Relaxed structures from a DFT study of a Ge dangling bond (backed by two Ge and one O) near the interface of GeO2 on Ge(001)

They can include metastable forms and reference structures, such as a clean host or a free molecule. Learned potentials proposed many of the starting structures, and made any amorphous part.

A reaction's end (Ge124H7O63, charge -1), relaxed in r2SCAN:
194
Lattice="11.3532 0 0 0 11.3532 0 0.4811 -0.3806 28.5721" pbc="T T T"
H 4.348 9.267 0.047
O 5.02 4.806 0.102
O 5.799 0.566 0.575
O 3.167 2.816 0.813
O 8.583 8.218 0.779
H 11.149 5.417 1.018
Ge 7.225 1.36 1.306
Ge 2.04 7.423 1.285
Ge 9.77 9.457 1.315
Ge 1.972 1.639 1.429
Ge 4.288 4.013 1.51
Ge 10.187 4.347 1.528
Ge 3.868 9.154 1.477
Ge 7.46 7.1 1.657
Ge 8.609 11.176 2.644
Ge 2.951 5.619 2.743
Ge 0.2 8.379 2.653
Ge 3.055 11.164 2.69
Ge 0.184 2.735 2.75
Ge 5.923 2.774 2.825
Ge 5.738 8.342 2.85
Ge 8.746 5.581 3.022
Ge 4.492 1.238 4.145
Ge 10.073 1.25 4.085
Ge 1.526 9.867 4.139
Ge 1.556 4.184 4.188
Ge 7.189 9.847 4.164
Ge 7.262 4.156 4.312
Ge 4.4 6.895 4.273
Ge 10.22 7.032 4.261
Ge 3.025 2.707 5.52
Ge 8.709 2.676 5.597
Ge 2.962 8.411 5.574
Ge 8.679 8.445 5.562
Ge 0.115 11.241 5.584
Ge 5.815 5.53 5.709
Ge 0.201 5.569 5.679
Ge 5.853 11.241 5.651
Ge 1.571 1.322 6.96
Ge 10.1 4.127 7.026
Ge 7.272 7.016 7.006
Ge 4.399 9.811 7.012
Ge 10.068 9.832 7.036
Ge 7.284 1.295 7.052
Ge 4.399 4.077 7.056
Ge 1.606 6.992 7.064
Ge 2.979 -0.098 8.391
Ge 0.176 2.72 8.43
Ge 8.666 5.57 8.409
Ge 0.145 8.4 8.441
Ge 5.836 8.404 8.435
Ge 8.677 -0.114 8.484
Ge 5.849 2.694 8.466
Ge 3.006 5.54 8.459
Ge 7.26 4.167 9.843
Ge 1.585 9.831 9.822
Ge 4.389 1.288 9.856
Ge 10.116 1.315 9.872
Ge 1.576 4.126 9.881
Ge 4.436 6.96 9.854
Ge 10.071 6.97 9.857
Ge 7.231 9.825 9.883
Ge 3.018 8.418 11.226
Ge 0.198 -0.116 11.26
Ge 5.775 -0.131 11.287
Ge 3.005 2.715 11.307
Ge 8.694 2.773 11.254
Ge 5.817 5.528 11.283
Ge 11.498 5.556 11.271
Ge 8.652 8.387 11.284
Ge 7.163 1.414 12.59
Ge 1.587 7.006 12.624
Ge 1.651 1.218 12.725
Ge 10.127 4.141 12.738
Ge 7.213 6.951 12.689
Ge 4.371 9.794 12.744
Ge 10.123 9.821 12.65
Ge 4.42 4.129 12.758
Ge 8.617 -0.026 13.853
Ge 0.246 2.66 14.099
Ge 2.97 5.62 14.087
Ge 8.646 5.576 14.1
Ge 5.787 8.355 14.137
Ge 11.562 8.392 14.091
Ge 5.732 2.627 14.208
Ge 3.079 -0.105 14.259
Ge 7.266 9.917 15.29
Ge 10.049 1.251 15.357
Ge 7.221 4.143 15.489
Ge 1.57 4.201 15.504
Ge 10.058 7.036 15.476
Ge 4.273 7.032 15.648
Ge 1.561 9.79 15.654
Ge 4.208 1.446 15.842
Ge 9.115 9.017 16.544
Ge 8.909 2.898 16.743
Ge 10.906 10.776 16.694
Ge 5.923 -0.101 16.767
Ge 11.209 5.37 16.784
Ge 5.715 5.476 16.877
O 10.02 4.15 17.282
Ge 2.95 8.481 17.275
Ge 2.953 4.048 17.512
O 4.741 4.091 17.465
H 6.88 0.639 17.706
H 0.411 5.814 18.121
H 2.591 5.351 18.241
O 6.473 6.444 18.182
O 8.388 8.851 18.169
O 10.901 0.19 18.318
O 8.502 2.148 18.312
Ge 4.772 9.767 18.326
O 2.456 2.694 18.565
O 2.094 7.57 18.627
O 4.013 -0.255 19.239
O 10.697 7.625 19.383
O 6.921 3.979 19.622
O 5.508 8.747 19.608
Ge 6.404 7.252 19.734
Ge 9.195 8.502 19.671
Ge 8.375 3 19.817
Ge 0.976 8.11 19.863
O 1.127 9.85 19.893
Ge 11.075 10.896 19.916
O 9.844 3.886 20.147
Ge 2.664 2.971 20.277
O 4.003 4.095 20.356
O 7.984 7.549 20.474
O 9.67 9.988 20.479
Ge 5.654 4.422 20.761
Ge 4.045 0.196 20.902
O 5.709 6.158 20.942
O 11.411 0.887 20.956
O 1.313 3.834 20.954
O 2.896 1.482 21.136
O 8.131 1.887 21.147
O 5.661 0.702 21.349
Ge 10.998 3.899 21.451
O 1.267 7.565 21.503
O 3.571 10.186 21.873
Ge 6.668 1.901 22.108
O 6.024 3.531 22.226
O 10.801 5.464 22.161
O 5.734 8.399 22.591
Ge 11.202 1.125 22.677
O 10.615 2.768 22.729
Ge 0.421 6.745 22.803
O 10.086 -0.06 23.248
Ge 4.462 9.477 23.18
O 3.433 2.844 23.59
O 1.281 0.994 23.68
O 7.072 1.483 23.74
O 7.732 6.406 23.727
O 10.469 7.599 23.659
Ge 6.141 7.157 23.782
O 1.706 6.254 23.898
H 3.932 3.571 23.984
O 4.689 6.126 23.957
O 3.256 8.616 24.107
O 5.053 10.813 24.148
Ge 3.2 6.926 24.545
Ge 6.594 0.076 24.645
Ge 2.126 2.238 24.572
Ge 9.264 6.732 24.625
O 7.946 10.314 24.641
Ge 9.542 -0.306 24.899
O 1.045 3.567 24.896
O 10.072 5.256 25.12
O 6.041 8.215 25.19
O 10.492 9.766 25.581
H 9.517 0.96 25.73
O 2.841 1.503 25.989
Ge 11.267 4.31 25.983
O 8.75 7.62 26.058
O 6.441 0.666 26.288
O 3.108 6.691 26.279
Ge 7.104 8.002 26.546
O 1.721 10.182 26.466
O 10.402 3.001 26.78
O 0.482 7.72 26.907
Ge 11.554 9.437 26.897
Ge 2.673 0.152 27.064
O 0.877 5.098 27.224
O 6.397 6.596 27.295
Ge 1.762 6.619 27.43
O 6.921 9.449 27.513
O 4.21 10.767 27.463
O 8.132 4.342 27.639
Ge 5.95 10.931 27.553
Ge 9.373 3.218 28.201
Ge 6.963 5.394 28.443
O 10.841 9.908 28.429
O 1.784 0.664 28.48
O 8.618 1.644 28.503

A reaction's end (Ge124H7O63, charge -1), relaxed in r2SCAN:
194
Lattice="11.3532 0 0 0 11.3532 0 0.4811 -0.3806 28.5721" pbc="T T T"
H 4.319 9.24 0.041
O 4.975 4.801 0.097
O 5.755 0.55 0.581
O 3.131 2.798 0.81
O 8.543 8.195 0.771
H 11.096 5.404 1.012
Ge 7.186 1.348 1.303
Ge 1.998 7.407 1.268
Ge 9.733 9.434 1.302
Ge 1.943 1.62 1.442
Ge 4.247 4.002 1.506
Ge 10.137 4.329 1.519
Ge 3.825 9.129 1.468
Ge 7.42 7.082 1.658
Ge 0.165 8.363 2.646
Ge 8.574 11.161 2.631
Ge 0.14 2.72 2.736
Ge 2.904 5.606 2.736
Ge 3.035 11.145 2.684
Ge 5.887 2.765 2.821
Ge 5.697 8.33 2.839
Ge 8.707 5.564 3.02
Ge 4.457 1.225 4.139
Ge 10.036 1.233 4.077
Ge 7.149 9.834 4.149
Ge 1.495 9.855 4.131
Ge 1.505 4.169 4.171
Ge 7.222 4.144 4.314
Ge 4.362 6.88 4.265
Ge 10.182 7.017 4.255
Ge 2.985 2.704 5.484
Ge 8.641 8.438 5.541
Ge 8.678 2.665 5.59
Ge 2.93 8.4 5.566
Ge 5.824 11.232 5.642
Ge 11.436 11.232 5.572
Ge 5.776 5.521 5.707
Ge 0.169 5.559 5.673
Ge 1.538 1.321 6.939
Ge 7.253 1.286 7.045
Ge 4.337 4.066 7.036
Ge 10.068 4.12 7.024
Ge 7.237 7.013 6.996
Ge 4.371 9.802 7.006
Ge 10.026 9.822 7.02
Ge 1.572 6.984 7.061
Ge 2.947 -0.095 8.37
Ge 0.157 2.716 8.424
Ge 5.799 2.695 8.426
Ge 8.637 5.575 8.397
Ge 5.812 8.402 8.435
Ge 11.465 8.401 8.423
Ge 2.984 5.55 8.458
Ge 8.652 11.236 8.476
Ge 4.368 1.281 9.837
Ge 7.194 4.171 9.792
Ge 1.554 9.833 9.796
Ge 10.094 1.308 9.865
Ge 1.548 4.137 9.878
Ge 4.409 6.971 9.865
Ge 10.049 6.974 9.851
Ge 7.208 9.828 9.889
Ge 11.531 -0.133 11.247
Ge 8.647 2.799 11.175
Ge 3.005 8.468 11.215
Ge 5.752 -0.117 11.291
Ge 2.997 2.719 11.285
Ge 5.812 5.542 11.271
Ge 11.479 5.576 11.272
Ge 8.64 8.396 11.291
Ge 7.181 1.412 12.562
Ge 1.577 7.048 12.607
Ge 1.615 1.244 12.692
Ge 4.401 4.149 12.735
Ge 10.022 4.169 12.673
Ge 7.193 6.97 12.7
Ge 10.115 9.82 12.673
Ge 4.347 9.834 12.78
Ge 8.611 -0.018 13.869
Ge 11.465 2.663 13.955
Ge 2.968 5.663 14.04
Ge 8.657 5.629 14.129
Ge 5.753 8.356 14.145
Ge 11.574 8.405 14.122
Ge 5.848 2.74 14.153
Ge 2.99 -0.09 14.292
Ge 1.373 4.262 15.231
Ge 7.313 9.847 15.277
Ge 10.046 1.265 15.362
Ge 10.114 7.022 15.547
Ge 7.265 4.2 15.564
Ge 4.562 1.252 15.683
Ge 4.276 7.004 15.674
Ge 1.554 9.794 15.729
H 2.587 3.677 16.254
Ge 9.171 9.019 16.572
Ge 10.912 10.818 16.741
Ge 8.959 2.917 16.78
Ge 11.288 5.326 16.816
Ge 6.077 11.114 16.863
Ge 5.771 5.555 16.977
Ge 3.773 3.091 17.259
Ge 2.971 8.441 17.303
O 10.099 4.129 17.358
H 6.983 0.599 17.764
O 4.746 4.436 17.931
H 0.682 5.692 18.081
O 6.617 6.57 18.17
O 8.44 8.928 18.206
O 8.492 2.158 18.326
O 10.902 0.249 18.36
Ge 4.75 9.759 18.391
O 2.764 2.535 18.596
O 2.147 7.482 18.636
O 4.04 -0.216 19.265
O 10.73 7.581 19.334
O 6.855 3.927 19.616
Ge 9.258 8.495 19.681
O 5.537 8.773 19.658
O 1.177 9.811 19.735
Ge 8.337 2.995 19.841
Ge 6.46 7.292 19.763
Ge 1.004 8.071 19.833
Ge 11.147 10.876 19.917
O 9.748 3.951 20.178
Ge 2.714 2.987 20.279
O 8.036 7.58 20.508
O 9.784 9.939 20.527
O 1.217 3.79 20.617
O 3.931 4.186 20.592
Ge 5.634 4.443 20.779
Ge 4.042 0.229 20.941
O 5.749 6.177 20.926
O 11.525 0.82 20.989
O 2.902 1.519 21.199
O 8.131 1.876 21.169
O 5.657 0.754 21.357
Ge 11.009 3.902 21.376
O 1.253 7.641 21.511
O 3.574 10.192 21.872
Ge 6.673 1.931 22.143
O 10.882 5.466 22.094
O 6.077 3.578 22.245
O 5.73 8.402 22.593
Ge 11.252 1.117 22.689
O 10.708 2.776 22.672
Ge 0.435 6.757 22.794
Ge 4.46 9.479 23.186
O 10.074 -0.007 23.253
O 3.437 2.853 23.64
O 10.464 7.58 23.642
O 1.304 0.976 23.724
O 7.731 6.411 23.717
O 7.056 1.509 23.775
Ge 6.143 7.163 23.788
O 1.725 6.247 23.866
H 3.91 3.603 24.021
O 4.694 6.13 23.958
O 3.256 8.616 24.113
O 5.048 10.83 24.132
Ge 3.203 6.923 24.548
Ge 2.131 2.234 24.616
Ge 9.26 6.725 24.622
O 7.939 10.329 24.622
Ge 6.584 0.083 24.658
Ge 9.532 -0.292 24.9
O 1.025 3.548 24.906
O 10.06 5.235 25.082
O 6.048 8.225 25.192
O 10.476 9.761 25.55
H 9.503 0.956 25.756
O 2.835 1.506 26.037
Ge 11.233 4.29 25.98
O 8.748 7.607 26.059
O 6.423 0.651 26.303
O 3.089 6.661 26.272
O 1.691 10.181 26.45
Ge 7.102 7.992 26.555
O 10.354 2.986 26.767
O 0.467 7.703 26.837
Ge 11.529 9.418 26.873
Ge 2.654 0.127 27.079
O 0.833 5.085 27.218
O 6.378 6.586 27.284
Ge 1.728 6.603 27.416
O 4.191 10.723 27.435
O 6.923 9.441 27.518
O 8.083 4.325 27.623
Ge 5.927 10.907 27.56
Ge 9.325 3.204 28.191
Ge 6.924 5.379 28.44
O 10.809 9.868 28.405
O 1.763 0.615 28.5
O 8.572 1.628 28.491

A reaction's end (Ge124H7O63, charge -1), relaxed in r2SCAN:
194
Lattice="11.3532 0 0 0 11.3532 0 0.4811 -0.3806 28.5721" pbc="T T T"
O 5.011 4.818 0.095
H 4.358 9.263 0.053
O 5.802 0.555 0.575
O 3.159 2.826 0.806
O 8.568 8.224 0.776
H 11.14 5.429 1.019
Ge 7.218 1.366 1.307
Ge 2.03 7.432 1.276
Ge 9.754 9.468 1.298
Ge 1.965 1.648 1.424
Ge 4.279 4.024 1.503
Ge 10.181 4.356 1.527
Ge 3.862 9.162 1.478
Ge 7.446 7.107 1.656
Ge 0.189 8.394 2.642
Ge 8.603 11.185 2.643
Ge 0.179 2.746 2.75
Ge 2.942 5.63 2.739
Ge 3.047 11.176 2.691
Ge 5.913 2.784 2.821
Ge 5.729 8.351 2.856
Ge 8.737 5.591 3.021
Ge 4.482 1.254 4.149
Ge 10.066 1.261 4.084
Ge 1.515 9.879 4.136
Ge 1.549 4.197 4.188
Ge 7.182 9.86 4.166
Ge 7.251 4.166 4.311
Ge 4.388 6.905 4.273
Ge 10.211 7.048 4.258
Ge 3.017 2.724 5.529
Ge 8.7 2.688 5.597
Ge 2.95 8.423 5.572
Ge 8.67 8.459 5.566
Ge 0.106 11.254 5.584
Ge 5.805 5.542 5.709
Ge 0.196 5.586 5.677
Ge 5.845 11.256 5.653
Ge 1.559 1.335 6.963
Ge 10.092 4.144 7.022
Ge 7.261 7.029 7.007
Ge 4.388 9.823 7.009
Ge 10.059 9.849 7.043
Ge 7.275 1.311 7.056
Ge 4.389 4.1 7.067
Ge 1.597 7.01 7.072
Ge 2.965 -0.091 8.391
Ge 0.167 2.739 8.431
Ge 8.659 5.585 8.407
Ge 5.825 8.419 8.436
Ge 8.668 -0.095 8.493
Ge 5.841 2.714 8.47
Ge 3.001 5.567 8.479
Ge 11.486 8.416 8.452
Ge 4.374 1.3 9.847
Ge 7.256 4.185 9.846
Ge 1.575 9.845 9.836
Ge 10.11 1.337 9.88
Ge 1.559 4.151 9.884
Ge 4.439 6.989 9.883
Ge 10.058 6.983 9.863
Ge 7.224 9.832 9.887
Ge 5.758 -0.117 11.277
Ge 11.537 -0.101 11.272
Ge 2.994 2.731 11.294
Ge 8.701 2.809 11.258
Ge 5.838 5.556 11.304
Ge 11.478 5.571 11.283
Ge 2.993 8.428 11.257
Ge 8.638 8.396 11.296
Ge 7.175 1.411 12.558
Ge 1.596 1.299 12.726
Ge 4.385 4.168 12.734
Ge 1.562 7.012 12.653
Ge 7.236 6.962 12.746
Ge 10.112 9.824 12.657
Ge 10.103 4.176 12.771
Ge 4.365 9.821 12.758
Ge 8.608 -0.019 13.853
Ge 5.806 2.726 14.125
Ge 0.243 2.752 14.146
Ge 2.902 5.571 14.111
Ge 11.517 8.378 14.119
Ge 2.974 -0.104 14.227
Ge 8.72 5.642 14.201
Ge 5.758 8.354 14.154
Ge 10.047 1.263 15.334
Ge 7.31 9.864 15.276
Ge 7.24 4.171 15.507
Ge 4.472 1.26 15.632
Ge 4.222 7 15.625
Ge 1.513 9.814 15.649
Ge 1.514 4.259 15.656
Ge 10.277 6.909 15.672
Ge 9.155 8.913 16.519
Ge 10.846 10.772 16.683
Ge 8.876 2.852 16.751
Ge 3.295 3.046 16.888
Ge 5.631 5.425 16.855
Ge 6.011 11.127 16.85
O 9.927 4.164 17.21
Ge 2.889 8.471 17.215
O 4.647 4.073 17.484
Ge 11.303 5.303 17.455
H 6.873 0.619 17.785
O 8.339 8.854 18.127
O 6.37 6.388 18.173
O 10.845 0.199 18.301
O 8.456 2.086 18.314
Ge 4.686 9.717 18.329
O 2.514 2.462 18.393
O 1.919 7.634 18.513
H 3.083 5.222 18.633
H 2.419 5.549 18.587
O 3.978 11.078 19.224
O 10.602 7.616 19.425
O 6.883 3.941 19.601
O 5.419 8.697 19.602
Ge 6.317 7.203 19.719
Ge 9.099 8.507 19.652
Ge 8.33 2.959 19.808
Ge 0.888 8.123 19.837
O 1.035 9.86 19.913
Ge 10.981 10.9 19.901
Ge 2.649 2.895 20.072
O 9.782 3.874 20.109
O 3.995 3.967 20.315
O 7.894 7.536 20.445
O 9.563 10.003 20.452
O 1.255 3.782 20.622
Ge 5.613 4.371 20.738
Ge 3.987 0.192 20.889
O 11.327 0.891 20.933
O 5.629 6.107 20.925
O 2.808 1.459 21.055
O 8.098 1.864 21.155
O 5.601 0.716 21.326
Ge 11.023 3.878 21.331
O 1.274 7.563 21.453
O 3.541 10.179 21.868
O 10.864 5.442 22.05
Ge 6.628 1.886 22.107
O 6.006 3.523 22.224
O 5.71 8.376 22.572
Ge 11.181 1.134 22.658
O 10.703 2.81 22.678
Ge 0.431 6.726 22.747
O 10.018 0.003 23.244
Ge 4.444 9.461 23.162
O 3.412 2.781 23.562
O 10.461 7.559 23.599
O 1.246 0.957 23.676
O 7.038 1.465 23.735
O 7.723 6.393 23.708
Ge 6.131 7.144 23.77
H 3.913 3.514 23.939
O 1.706 6.234 23.853
O 4.682 6.113 23.958
O 3.241 8.601 24.094
O 5.042 10.791 24.134
Ge 3.187 6.91 24.528
Ge 6.577 0.055 24.643
Ge 2.108 2.197 24.561
Ge 9.264 6.715 24.594
O 7.938 10.304 24.651
Ge 9.529 -0.302 24.902
O 1.057 3.543 24.908
O 10.078 5.24 25.087
O 6.044 8.211 25.173
O 10.53 9.774 25.521
H 9.499 0.937 25.772
O 2.828 1.457 25.973
Ge 11.262 4.296 25.971
O 8.761 7.623 26.022
O 6.421 0.654 26.282
O 3.081 6.681 26.261
Ge 7.115 8.001 26.523
O 1.734 10.13 26.504
O 10.387 2.996 26.772
O 11.8 7.701 26.9
Ge 11.535 9.421 26.879
Ge 2.667 0.126 27.072
O 0.86 5.09 27.218
O 6.411 6.594 27.272
Ge 1.741 6.614 27.42
O 6.926 9.442 27.499
O 4.208 10.757 27.478
O 8.129 4.347 27.64
Ge 5.949 10.92 27.554
Ge 9.368 3.221 28.199
Ge 6.957 5.401 28.437
O 10.79 9.908 28.391
O 1.777 0.663 28.479
O 8.61 1.65 28.503

A reaction's end (Ge124H7O63, charge -1), relaxed in HSE06:
194
Lattice="11.3532 0 0 0 11.3532 0 0.4811 -0.3806 28.5721" pbc="T T T"
O 5.015 4.83 0.139
H 4.324 9.294 0.065
O 5.813 0.554 0.567
O 3.163 2.824 0.85
O 8.586 8.234 0.813
H 11.165 5.423 1.034
Ge 7.216 1.351 1.321
Ge 2.037 7.422 1.3
Ge 9.773 9.467 1.338
Ge 1.971 1.645 1.449
Ge 4.284 4.02 1.53
Ge 10.193 4.357 1.541
Ge 3.86 9.161 1.5
Ge 7.461 7.109 1.665
Ge 0.198 8.38 2.669
Ge 3.046 11.169 2.713
Ge 8.605 11.181 2.663
Ge 0.18 2.739 2.763
Ge 5.917 2.77 2.835
Ge 2.946 5.625 2.76
Ge 5.736 8.345 2.861
Ge 8.743 5.586 3.031
Ge 10.07 1.254 4.096
Ge 4.486 1.242 4.16
Ge 1.55 4.187 4.199
Ge 1.52 9.868 4.153
Ge 7.184 9.85 4.176
Ge 7.259 4.156 4.316
Ge 4.397 6.9 4.283
Ge 10.216 7.035 4.273
Ge 3.021 2.712 5.529
Ge 8.706 2.68 5.603
Ge 2.959 8.415 5.581
Ge 8.675 8.448 5.569
Ge 0.11 11.243 5.593
Ge 5.813 5.532 5.713
Ge 0.197 5.572 5.687
Ge 5.849 11.244 5.662
Ge 1.567 1.325 6.964
Ge 10.096 4.13 7.032
Ge 7.269 7.017 7.007
Ge 4.396 9.813 7.018
Ge 10.063 9.835 7.042
Ge 7.282 1.299 7.057
Ge 4.396 4.081 7.061
Ge 1.603 6.995 7.069
Ge 2.975 -0.094 8.393
Ge 0.173 2.721 8.433
Ge 8.663 5.573 8.411
Ge 5.835 8.405 8.435
Ge 11.493 8.402 8.443
Ge 8.674 -0.111 8.488
Ge 5.845 2.697 8.468
Ge 3.003 5.542 8.462
Ge 7.256 4.17 9.841
Ge 1.58 9.834 9.82
Ge 4.386 1.291 9.856
Ge 10.113 1.318 9.873
Ge 1.574 4.127 9.88
Ge 4.433 6.964 9.851
Ge 10.067 6.973 9.858
Ge 7.228 9.826 9.883
Ge 8.69 2.776 11.249
Ge 3.015 8.423 11.22
Ge 0.193 -0.114 11.257
Ge 5.773 -0.13 11.283
Ge 3.003 2.717 11.306
Ge 5.812 5.531 11.278
Ge 11.496 5.557 11.266
Ge 8.65 8.392 11.284
Ge 7.162 1.415 12.582
Ge 1.588 7.008 12.612
Ge 10.122 9.823 12.65
Ge 1.651 1.214 12.72
Ge 10.126 4.14 12.729
Ge 7.208 6.954 12.681
Ge 4.368 9.797 12.737
Ge 4.422 4.129 12.753
Ge 8.614 -0.023 13.85
Ge 0.242 2.657 14.085
Ge 2.97 5.623 14.074
Ge 8.644 5.576 14.084
Ge 5.783 8.357 14.127
Ge 11.565 8.392 14.078
Ge 5.732 2.622 14.199
Ge 3.081 -0.104 14.255
Ge 7.257 9.922 15.282
Ge 10.045 1.258 15.352
Ge 7.22 4.142 15.471
Ge 1.565 4.198 15.48
Ge 10.057 7.038 15.451
Ge 4.269 7.037 15.634
Ge 1.56 9.788 15.641
Ge 4.197 1.46 15.839
Ge 9.117 9.018 16.518
Ge 8.91 2.91 16.735
Ge 10.906 10.776 16.675
Ge 5.911 -0.097 16.759
Ge 11.209 5.373 16.759
Ge 5.712 5.476 16.851
O 10.024 4.158 17.259
Ge 2.945 8.476 17.264
O 4.733 4.096 17.42
Ge 2.953 4.027 17.479
H 6.874 0.639 17.698
H 0.426 5.827 18.085
O 8.413 8.832 18.143
H 2.58 5.329 18.208
O 6.472 6.424 18.16
O 10.917 0.156 18.309
O 8.499 2.166 18.299
Ge 4.762 9.768 18.317
O 2.476 2.678 18.538
O 2.088 7.559 18.603
O 4.018 11.081 19.257
O 10.698 7.605 19.375
O 6.911 3.971 19.619
Ge 9.2 8.484 19.647
O 5.516 8.728 19.561
Ge 6.405 7.24 19.701
Ge 8.364 3.001 19.808
Ge 0.975 8.079 19.846
O 1.123 9.812 19.882
Ge 11.087 10.867 19.904
Ge 2.667 2.965 20.244
O 9.823 3.883 20.157
O 3.998 4.091 20.329
O 7.981 7.54 20.438
O 9.679 9.965 20.45
Ge 5.642 4.423 20.74
Ge 4.052 0.196 20.91
O 1.295 3.808 20.889
O 5.702 6.154 20.903
O 11.447 0.836 20.956
O 2.925 1.498 21.124
O 8.112 1.892 21.134
O 5.659 0.707 21.36
Ge 11.001 3.881 21.433
O 1.25 7.535 21.483
O 3.587 10.2 21.898
Ge 6.662 1.911 22.103
O 6.012 3.533 22.201
O 10.829 5.427 22.177
O 5.723 8.385 22.6
Ge 11.248 1.102 22.668
O 10.641 2.733 22.694
Ge 0.422 6.73 22.797
Ge 4.474 9.478 23.194
O 10.159 -0.089 23.264
O 3.439 2.889 23.639
O 1.323 1.019 23.67
O 7.056 1.507 23.736
O 7.724 6.397 23.726
O 10.464 7.565 23.653
Ge 6.136 7.146 23.781
O 1.715 6.271 23.888
H 3.934 3.609 24.039
O 4.684 6.128 23.97
O 3.277 8.615 24.123
O 5.087 10.802 24.154
Ge 6.61 0.099 24.645
Ge 2.132 2.257 24.592
Ge 9.254 6.715 24.619
Ge 3.201 6.929 24.552
O 7.966 10.354 24.625
Ge 9.568 -0.304 24.897
O 1.022 3.555 24.922
O 10.059 5.252 25.142
O 6.048 8.198 25.184
O 10.467 9.769 25.638
H 9.554 0.979 25.703
O 2.827 1.525 26.014
Ge 11.253 4.309 26
O 8.734 7.608 26.041
O 6.452 0.662 26.291
O 3.093 6.685 26.28
Ge 7.1 7.995 26.541
O 1.7 10.227 26.471
O 10.391 3.012 26.807
Ge 11.559 9.455 26.927
O 0.511 7.749 26.954
Ge 2.676 0.168 27.077
O 0.86 5.117 27.226
O 6.407 6.595 27.303
Ge 1.764 6.618 27.443
O 6.899 9.442 27.493
O 4.214 10.783 27.451
Ge 5.951 10.93 27.549
O 8.116 4.327 27.682
Ge 9.368 3.218 28.226
O 1.805 0.665 28.501
Ge 6.957 5.4 28.455
O 10.866 9.913 28.465
O 8.634 1.647 28.55
